Relaxed structures from a DFT study of interstitial Zn at the As core of the 90° Shockley partial in GaAs (F-43m)

They can include metastable forms and reference structures, such as a clean host or a free molecule. Learned potentials proposed many of the starting structures, and made any amorphous part.

The defect in the dipole's cell (As288Ga288Zn, charge -1, net moment 1 μB), relaxed in r2SCAN:
577
Lattice="19.6274 -19.6999 0.0151 21.968 19.6999 -0.0305 0 0 16.0337" pbc="T T T"
As 20.443 -16.83 0.011
Ga 22.728 -15.998 0.009
As 15.688 -13.539 0.012
Ga 18.002 -12.717 0.011
As 10.98 -10.277 0.013
As 17.965 -10.256 0.005
Ga 20.28 -9.442 0.003
As 20.301 -6.985 0.004
Ga 22.614 -6.164 0.002
Ga 29.474 -6.228 0
Ga 8.6 -6.132 0.01
As 29.512 -3.802 0.001
As 8.51 -3.67 0.013
As 22.706 -3.708 0.005
As 36.231 -3.748 0.032
Ga 31.812 -2.994 0.049
Ga 3.826 -2.875 0.008
Ga 18.168 -2.875 -0.002
Ga 25.015 -2.876 0.01
As 18.494 -0.428 -0.004
As 25.222 -0.417 0.03
As 38.278 -0.43 0.02
Ga 1.146 0.415 0.018
As 28.157 2.799 -0.014
As 35.463 2.819 0.018
As 21.133 2.867 -0.008
Ga 23.473 3.694 -0.003
Ga 37.761 3.698 -0.004
Ga 16.642 3.758 -0.008
As 30.605 6.047 -0.007
As 16.713 6.192 -0.005
As 23.586 6.152 -0.009
Ga 32.94 6.923 -0.002
Ga 19.009 6.997 -0.011
Ga 25.922 6.959 -0.005
As 19.028 9.443 -0.01
As 25.954 9.423 -0.011
Ga 14.434 10.236 0.011
Ga 28.282 10.24 -0.003
Ga 21.328 10.264 -0.016
As 14.406 12.674 0.046
As 21.291 12.718 -0.019
As 28.254 12.709 -0.015
Ga 16.687 13.512 -0.002
Ga 23.594 13.536 -0.02
As 23.492 15.992 -0.026
Ga 18.864 16.811 -0.006
As 31.821 -0.558 0.085
As 3.489 -0.42 0.068
Ga 7.912 0.412 0.058
Ga 27.54 0.394 0.086
Ga 30.628 3.534 0.066
Ga 35.952 0.363 0.164
Ga 13.881 0.625 0.255
Ga 11.63 0.622 1.31
Ga 12.172 -6.065 1.94
As 12.231 -3.578 1.853
As 10.97 2.942 1.894
Ga 8.71 7.025 1.942
As 17.002 -16.825 2.021
Ga 19.295 -15.989 2.018
As 19.178 -13.536 2.011
As 26.054 -13.5 1.985
Ga 14.475 -12.749 2.015
Ga 21.478 -12.716 2.007
As 14.468 -10.266 2.006
As 21.436 -10.263 2.004
As 28.315 -10.246 1.982
Ga 30.626 -9.48 1.99
Ga 9.819 -9.411 2.019
Ga 16.797 -9.438 2.012
Ga 23.735 -9.437 2.002
As 30.612 -7.057 1.99
As 16.827 -6.97 2.017
As 23.751 -6.99 2.001
As 9.828 -6.914 2.009
Ga 19.159 -6.159 2.012
Ga 26.055 -6.183 1.993
As 5.037 -3.68 2.02
As 19.269 -3.7 2.021
As 26.128 -3.738 1.992
Ga 21.6 -2.868 2.014
Ga 28.423 -2.926 1.994
Ga 14.666 -2.819 1.978
Ga 35.116 -2.818 2.022
As 28.728 -0.508 1.966
As 21.843 -0.415 2.029
As 34.59 -0.45 1.99
Ga 17.471 0.419 2.025
Ga 24.16 0.432 2.028
Ga 39.365 0.424 2.008
As 4.249 2.872 1.998
As 17.71 2.872 1.997
As 24.615 2.865 2.002
Ga 34.174 3.559 2.015
Ga 20.018 3.7 2
Ga 27.014 3.655 2.003
Ga 6.498 3.762 1.958
Ga 13.213 3.833 1.964
As 27.089 6.126 1.997
As 34.119 6.066 1.994
As 20.13 6.155 1.993
As 13.273 6.25 1.992
Ga 29.451 6.903 2.012
Ga 15.579 6.999 1.997
Ga 22.442 6.983 1.994
As 15.586 9.433 2.004
As 22.479 9.441 1.99
As 29.469 9.402 1.995
Ga 17.878 10.254 1.994
Ga 24.795 10.261 1.991
As 17.843 12.697 1.994
As 24.771 12.723 1.987
Ga 20.13 13.527 1.989
Ga 27.088 13.556 1.991
As 20.032 15.975 1.986
Ga 22.31 16.809 1.981
As 22.042 19.268 1.995
Ga 32.877 -6.179 2.057
As 32.853 -3.737 2.123
Ga 7.353 -2.805 2.057
As 15.177 -0.403 2.058
Ga 4.666 0.426 2.062
As 31.779 2.717 2.075
As 7.049 -0.347 2.198
Zn 31.014 0.391 2.255
As 11.743 -0.365 3.64
Ga 35.889 0.37 3.838
Ga 11.174 -2.762 3.91
Ga 27.628 0.357 3.915
Ga 9.863 3.816 3.926
As 9.853 6.244 3.939
As 20.455 -16.826 4.022
Ga 22.74 -15.991 4.019
As 15.694 -13.54 4.013
As 22.627 -13.541 4.011
Ga 18.007 -12.717 4.013
Ga 24.915 -12.715 4.004
As 10.982 -10.275 4.019
As 17.974 -10.258 4.01
As 24.869 -10.272 4.003
Ga 27.164 -9.467 3.99
Ga 13.302 -9.4 4.001
Ga 20.289 -9.44 4.008
As 20.318 -6.984 4.008
As 27.158 -7.039 3.996
As 13.316 -6.908 3.981
Ga 29.468 -6.311 3.993
Ga 22.631 -6.155 4.005
Ga 15.669 -6.117 4.019
Ga 8.675 -6.022 4.019
As 29.457 -3.907 3.973
As 22.738 -3.702 4.006
As 36.249 -3.745 3.993
As 15.755 -3.649 4.031
As 8.7 -3.511 4.024
Ga 3.806 -2.887 4.017
Ga 18.132 -2.855 4.023
Ga 25.054 -2.877 3.996
As 3.489 -0.428 4.023
As 25.301 -0.427 3.996
As 38.24 -0.425 3.983
Ga 1.173 0.423 4.013
Ga 14.04 0.413 4.045
As 28.166 2.792 4.009
As 35.465 2.828 3.996
As 14.283 2.882 3.953
As 21.138 2.873 4.007
As 7.582 2.999 3.986
Ga 30.62 3.559 4.049
Ga 16.581 3.693 3.995
Ga 23.478 3.706 4
Ga 37.764 3.7 3.984
As 16.685 6.145 3.996
As 30.607 6.064 4.042
As 23.595 6.166 3.997
Ga 32.946 6.927 3.995
Ga 12.144 7.036 3.994
Ga 18.986 6.969 3.995
Ga 25.932 6.979 3.993
As 19.018 9.419 3.993
As 25.974 9.449 3.992
As 12.136 9.46 3.996
Ga 14.439 10.239 4.002
Ga 21.318 10.25 3.994
Ga 28.308 10.281 3.99
As 14.417 12.671 4.01
As 21.286 12.703 3.991
As 28.312 12.769 3.987
Ga 16.695 13.516 3.995
Ga 23.587 13.525 3.99
As 23.48 15.979 3.987
Ga 18.877 16.819 3.985
As 18.453 -0.407 4.086
Ga 20.788 0.427 4.056
Ga 31.662 -2.978 4.159
Ga 8.074 0.613 4.271
As 31.145 -0.594 4.641
Ga 10.322 0.613 5.341
As 28.879 -0.621 5.771
As 34.885 -0.457 5.885
As 10.947 2.934 5.907
As 16.988 -16.826 6.023
Ga 19.288 -15.994 6.025
As 19.174 -13.538 6.02
As 26.053 -13.497 6.021
Ga 14.513 -12.711 6.012
Ga 21.477 -12.718 6.018
As 21.436 -10.263 6.014
As 14.486 -10.24 6.002
As 28.316 -10.248 5.995
Ga 30.618 -9.463 6.017
Ga 9.819 -9.409 6.02
Ga 16.814 -9.428 6.012
Ga 23.737 -9.437 6.005
As 16.847 -6.967 6.008
As 23.756 -6.989 6.008
As 30.613 -7.038 6.018
As 9.826 -6.915 6.022
Ga 32.913 -6.265 6.041
Ga 19.179 -6.154 6.011
Ga 26.063 -6.191 6.003
Ga 12.168 -6.065 6.003
As 5.018 -3.71 6.011
As 19.297 -3.698 6.009
As 26.13 -3.748 6.003
As 12.216 -3.574 6
Ga 28.438 -3.016 5.967
Ga 21.634 -2.864 6.011
Ga 35.106 -2.918 5.982
Ga 7.322 -2.829 6.011
As 21.943 -0.416 6.024
Ga 4.508 0.427 6.05
Ga 24.273 0.429 6.009
Ga 39.343 0.422 5.975
As 4.247 2.883 6.011
As 17.684 2.869 6.007
As 24.618 2.875 6.002
Ga 13.235 3.734 5.966
Ga 20.005 3.697 6.003
Ga 26.993 3.676 5.974
Ga 34.265 3.667 6.007
Ga 6.508 3.765 6.017
As 27.083 6.144 5.999
As 34.165 6.138 5.998
As 13.26 6.18 5.984
As 20.122 6.154 6.002
Ga 8.715 7.017 5.96
Ga 15.56 6.976 5.995
Ga 22.437 6.979 5.998
Ga 29.43 6.955 6.009
As 15.579 9.415 5.998
As 22.475 9.435 5.998
As 29.46 9.436 6.003
Ga 17.875 10.235 5.995
Ga 24.793 10.249 5.996
As 17.847 12.677 5.985
As 24.764 12.708 5.993
Ga 20.131 13.526 5.994
Ga 27.079 13.532 5.988
As 20.037 15.979 5.986
Ga 22.316 16.818 5.993
As 22.054 19.282 5.997
As 32.884 -3.841 6.071
Ga 14.619 -2.789 6.055
As 6.79 -0.411 6.095
Ga 17.278 0.429 6.076
As 31.939 2.794 6.085
As 14.892 -0.334 6.196
Ga 32.609 0.388 6.303
As 10.201 -0.394 7.654
Ga 10.82 -2.789 7.914
As 25.48 -0.418 7.945
Ga 27.894 0.402 7.896
Ga 35.948 0.364 7.892
Ga 9.876 3.784 7.926
As 20.456 -16.826 8.03
Ga 22.738 -15.989 8.029
As 15.688 -13.537 8.022
As 22.635 -13.533 8.022
Ga 18.006 -12.713 8.025
Ga 24.914 -12.67 8.013
As 10.983 -10.265 8.028
As 17.972 -10.251 8.021
As 24.885 -10.228 8.012
Ga 13.313 -9.426 8.009
Ga 20.29 -9.433 8.019
Ga 27.188 -9.423 7.998
As 20.321 -6.974 8.019
As 27.207 -6.979 8.008
As 13.348 -6.95 7.986
Ga 29.517 -6.19 8.02
Ga 8.6 -6.13 8.028
Ga 15.693 -6.146 8.013
Ga 22.64 -6.148 8.015
As 36.251 -3.789 7.973
As 8.51 -3.668 8.033
As 15.811 -3.687 8.009
As 22.757 -3.689 8.015
As 29.573 -3.738 8.011
Ga 3.833 -2.877 8.03
Ga 18.167 -2.87 8.014
Ga 25.084 -2.859 8.004
As 18.488 -0.423 8.011
As 38.265 -0.439 7.98
Ga 1.176 0.42 8.047
Ga 20.807 0.427 7.994
As 28.193 2.846 7.963
As 35.468 2.811 8.005
As 7.634 2.887 7.999
As 21.134 2.874 8.007
As 14.351 3.007 8.005
Ga 30.609 3.614 8.018
Ga 23.474 3.706 8
Ga 37.772 3.701 8.002
Ga 16.637 3.764 8.008
As 30.608 6.099 8.007
As 9.845 6.215 7.958
As 16.709 6.197 8.006
As 23.584 6.161 8.005
Ga 32.949 6.941 7.998
Ga 12.141 6.999 7.987
Ga 19.006 7 8.006
Ga 25.921 6.962 8.003
As 12.136 9.428 7.996
As 19.027 9.444 8.005
As 25.954 9.426 8.005
Ga 14.442 10.203 8.008
Ga 28.28 10.244 8.011
Ga 21.328 10.263 8.002
As 14.423 12.63 8.023
As 21.295 12.714 7.999
As 28.254 12.713 8.003
Ga 16.702 13.474 7.987
Ga 23.598 13.534 8
As 23.5 15.989 7.995
Ga 18.874 16.797 7.986
Ga 31.898 -3.022 8.133
As 3.51 -0.42 8.094
Ga 7.913 0.413 8.082
Ga 13.873 0.628 8.274
As 32.472 -0.634 8.568
Ga 11.624 0.621 9.339
As 34.725 -0.619 9.764
As 12.231 -3.578 9.871
Ga 24.26 0.427 9.927
As 10.967 2.942 9.915
As 17.006 -16.822 10.025
Ga 19.303 -15.985 10.032
As 19.181 -13.532 10.026
As 26.052 -13.499 10.003
Ga 14.476 -12.755 10.026
Ga 21.483 -12.71 10.023
As 14.467 -10.27 10.02
As 21.445 -10.256 10.02
As 28.309 -10.248 10
Ga 30.614 -9.485 10.014
Ga 9.82 -9.408 10.036
Ga 16.798 -9.44 10.026
Ga 23.746 -9.425 10.019
As 30.602 -7.059 10.023
As 16.831 -6.97 10.03
As 23.772 -6.974 10.017
As 9.829 -6.913 10.027
Ga 19.165 -6.156 10.022
Ga 26.08 -6.161 10.012
Ga 12.173 -6.064 9.958
As 5.038 -3.682 10.043
As 19.283 -3.695 10.026
As 26.175 -3.706 10.011
Ga 35.132 -3.034 9.992
Ga 21.618 -2.861 10.008
Ga 28.492 -2.922 10.021
Ga 14.665 -2.818 9.994
As 28.797 -0.466 9.974
As 21.911 -0.411 9.988
Ga 17.466 0.426 10.037
Ga 39.337 0.427 9.978
As 4.251 2.872 10.018
As 17.708 2.879 10.013
As 24.631 2.868 9.993
Ga 34.176 3.556 9.996
Ga 20.018 3.706 10.013
Ga 27.021 3.655 9.997
Ga 6.498 3.763 9.978
Ga 13.211 3.831 9.984
As 27.093 6.127 10.004
As 34.11 6.061 9.999
As 13.273 6.247 10.01
As 20.127 6.161 10.012
Ga 29.447 6.922 10.028
Ga 8.708 7.023 9.96
Ga 15.58 6.992 10.014
Ga 22.441 6.984 10.012
As 15.588 9.423 10.018
As 22.477 9.441 10.011
As 29.467 9.414 10.015
Ga 17.878 10.247 10.011
Ga 24.795 10.258 10.01
As 17.843 12.692 10.006
As 24.77 12.721 10.008
Ga 20.13 13.521 10.003
Ga 27.087 13.554 10.012
As 20.029 15.972 9.991
Ga 22.308 16.809 9.994
As 22.02 19.269 9.996
Ga 32.913 -6.343 10.066
As 32.902 -3.937 10.123
Ga 7.353 -2.806 10.079
As 15.174 -0.402 10.073
Ga 4.671 0.426 10.089
As 31.719 2.788 10.063
As 7.053 -0.348 10.223
Ga 31.078 0.408 10.243
As 11.749 -0.368 11.664
Ga 11.176 -2.764 11.929
As 38.174 -0.434 11.922
Ga 27.583 0.429 11.886
Ga 35.805 0.403 11.89
Ga 9.861 3.815 11.945
As 20.453 -16.826 12.038
Ga 22.739 -15.99 12.036
As 15.684 -13.552 12.027
As 22.628 -13.539 12.028
Ga 18.002 -12.725 12.028
Ga 24.917 -12.709 12.021
As 10.984 -10.278 12.034
As 17.969 -10.264 12.025
As 24.876 -10.262 12.02
Ga 13.303 -9.402 12.017
Ga 20.286 -9.444 12.023
Ga 27.173 -9.45 12.008
As 20.314 -6.986 12.02
As 27.174 -7.013 12.02
As 13.318 -6.91 11.996
Ga 22.627 -6.155 12.014
Ga 29.481 -6.244 12.027
Ga 15.671 -6.117 12.032
Ga 8.675 -6.024 12.038
As 29.51 -3.811 12.038
As 36.251 -3.763 12.031
As 22.734 -3.7 12.009
As 15.76 -3.648 12.042
As 8.7 -3.512 12.045
Ga 3.798 -2.887 12.035
Ga 18.138 -2.853 12.027
Ga 25.049 -2.871 12
As 3.468 -0.429 12.037
As 25.27 -0.41 11.955
Ga 1.145 0.419 12.025
Ga 20.823 0.423 12.027
As 28.155 2.829 12.036
As 35.438 2.841 11.993
As 14.285 2.881 11.971
As 21.146 2.87 12.012
As 7.581 2.998 12.004
Ga 16.582 3.696 12.014
Ga 23.487 3.695 12.006
Ga 37.769 3.686 11.99
As 16.683 6.149 12.02
As 9.851 6.242 11.956
As 23.598 6.157 12.009
Ga 32.949 6.923 12.013
Ga 12.142 7.03 12.012
Ga 18.985 6.972 12.017
Ga 25.935 6.967 12.012
As 19.013 9.424 12.017
As 25.976 9.441 12.009
As 12.135 9.453 12.013
Ga 14.45 10.198 12.032
Ga 21.315 10.251 12.015
Ga 28.307 10.279 12.014
As 21.278 12.706 12.013
As 28.312 12.767 12.008
Ga 16.7 13.492 12.017
Ga 23.581 13.525 12.009
As 23.471 15.98 12.004
Ga 18.873 16.807 11.988
Ga 31.811 -3.054 12.112
As 18.476 -0.407 12.08
Ga 14.045 0.411 12.065
Ga 30.606 3.584 12.089
As 30.603 6.077 12.059
As 14.436 12.617 12.053
As 31.888 -0.619 12.265
Ga 8.076 0.613 12.295
Ga 10.322 0.612 13.358
As 10.948 2.934 13.925
As 16.967 -16.832 14.039
Ga 19.274 -16.006 14.038
As 19.162 -13.55 14.037
As 26.051 -13.498 14.037
Ga 14.518 -12.713 14.035
Ga 21.465 -12.732 14.034
As 21.42 -10.279 14.031
As 14.485 -10.243 14.018
As 28.314 -10.248 14.011
Ga 23.718 -9.459 14.022
Ga 30.616 -9.46 14.028
Ga 9.82 -9.416 14.04
Ga 16.812 -9.431 14.028
As 16.843 -6.97 14.022
As 23.716 -7.018 14.025
As 30.611 -7.035 14.035
As 9.828 -6.92 14.039
Ga 19.173 -6.158 14.024
Ga 26.014 -6.236 14.022
Ga 12.169 -6.067 14.02
As 26.031 -3.805 14.027
As 5.013 -3.711 14.027
As 19.288 -3.702 14.019
As 12.221 -3.575 14.017
Ga 28.322 -3.087 14.035
Ga 21.622 -2.871 14.018
Ga 35.128 -2.935 14.046
Ga 7.317 -2.828 14.028
As 28.135 -0.638 13.995
As 35.153 -0.468 14.039
As 21.921 -0.423 14.021
Ga 24.237 0.433 14.007
Ga 39.258 0.412 13.988
As 4.244 2.88 14.027
As 17.691 2.867 14.022
As 24.611 2.871 14.021
Ga 13.237 3.732 13.984
Ga 20.012 3.689 14.016
Ga 26.984 3.667 14.037
Ga 34.27 3.679 14.046
Ga 6.505 3.764 14.033
As 20.125 6.148 14.018
As 27.082 6.135 14.023
As 34.168 6.143 14.02
As 13.262 6.178 14.001
Ga 29.431 6.941 14.046
Ga 8.713 7.017 13.975
Ga 15.561 6.976 14.026
Ga 22.441 6.97 14.015
As 15.579 9.415 14.043
As 22.475 9.429 14.014
As 29.461 9.425 14.024
Ga 17.871 10.244 14.022
Ga 24.793 10.245 14.013
As 17.836 12.692 14.028
As 24.761 12.706 14.009
Ga 20.12 13.535 14.014
Ga 27.076 13.531 14.006
As 20.017 15.99 14.011
Ga 22.299 16.821 14.007
As 21.997 19.282 13.996
Ga 32.921 -6.284 14.066
As 32.908 -3.865 14.101
Ga 14.626 -2.789 14.07
As 6.779 -0.411 14.109
Ga 4.497 0.422 14.062
Ga 17.301 0.425 14.082
As 31.949 2.783 14.082
Ga 30.422 -0.534 14.188
As 14.91 -0.336 14.21
Ga 32.967 0.473 14.22
As 10.199 -0.394 15.666
Ga 10.82 -2.789 15.928
Ga 9.876 3.786 15.941
As 22.626 -13.544 16.038
Ga 24.905 -12.683 16.03
As 24.87 -10.246 16.028
Ga 13.309 -9.433 16.028
Ga 27.172 -9.447 16.016
As 13.346 -6.955 16.003
As 27.172 -7.013 16.022
Ga 15.692 -6.149 16.031
As 15.811 -3.69 16.027
Ga 20.814 0.421 16.018
As 7.635 2.887 16.013
As 14.356 3.006 16.021
As 9.846 6.218 15.974
Ga 12.143 7.002 16.001
As 12.137 9.432 16.006
